Relaxed point defects in La2ZnO4 (Pnma)

Each is one defect in a periodic cell, named by the atoms that it adds and removes. Nearby atoms may have rearranged, and its site needn't be the most stable one. Unless it was free, the lattice is the bulk crystal's, which may come from another functional.

One interstitial Se atom (La24O48SeZn12), relaxed in r2SCAN with the lattice free:
85
Lattice="-0.0016 -0.0904 11.0835 11.4369 0.066 -0.0016 11.5019 11.4902 10.988" pbc="T T T"
O 5.923 1.023 1.198
La 1.113 0.94 2.119
O 8.276 2.915 2.819
La 6.87 1.032 3.41
O 5.234 2.964 3.582
Zn 3.349 2.827 4.247
O 11.644 0.996 4.326
La 10.18 2.935 4.475
O 8.789 4.965 5.03
O 8.628 1.005 5.147
Se 5.741 3.744 5.382
O 14.158 2.773 5.959
La 12.77 4.8 6.504
La 1.266 0.87 6.567
O 11.321 6.74 6.629
O 11.235 2.901 6.675
Zn 8.005 4.802 6.702
Zn 7.822 0.983 6.813
O 6.233 4.676 7.487
O 6.104 0.835 7.578
La 16.105 6.678 7.562
La 4.507 2.716 7.81
O 14.665 4.817 8.147
O 3.155 0.813 8.234
O 8.981 4.787 8.324
O 8.964 8.611 8.301
O 8.916 0.949 8.383
La 10.379 6.714 8.821
La 10.334 2.869 8.875
O 11.798 0.938 9.134
O 11.858 4.797 9.08
O 11.887 8.636 9.051
Zn 13.616 4.825 9.731
Zn 13.657 8.624 9.695
Zn 2.105 0.838 9.814
O 17.022 6.723 9.786
O 5.547 2.806 9.917
La 7.061 4.74 9.948
La 18.505 8.639 9.945
La 7.038 0.893 10.039
O 8.575 2.855 10.632
O 8.609 6.68 10.575
O 20.057 10.574 10.571
O 14.369 4.786 11.41
O 14.396 8.646 11.386
O 2.901 0.889 11.468
La 15.915 6.746 12.006
La 15.946 10.585 12.012
La 4.451 2.836 12.064
O 5.955 4.755 12.138
O 17.424 8.671 12.148
Zn 9.42 6.746 12.22
Zn 9.322 2.816 12.314
Zn 20.796 10.589 12.259
O 11.156 6.706 12.908
O 11.128 10.507 12.903
O 11.082 2.845 12.965
La 12.601 4.779 13.156
La 12.659 8.615 13.159
O 13.968 2.848 13.672
O 14.038 6.682 13.667
O 14.05 10.553 13.654
O 8.373 6.778 13.807
O 19.748 10.632 13.841
La 7.044 4.893 14.213
La 18.342 8.71 14.352
O 16.86 6.795 14.481
O 16.856 10.617 14.613
Zn 15.134 6.646 15.235
Zn 15.079 10.542 15.244
O 11.723 4.733 15.367
O 11.732 8.609 15.35
La 10.249 6.7 15.501
La 21.647 10.578 15.492
O 20.114 8.68 16.108
O 14.34 6.621 16.905
O 14.342 10.452 16.931
La 12.822 8.549 17.551
O 11.291 10.451 17.691
Zn 19.369 8.596 17.792
O 17.599 8.516 18.431
La 16.108 10.425 18.693
O 14.707 8.499 19.2
La 21.8 10.51 19.884
O 17.028 10.463 20.901
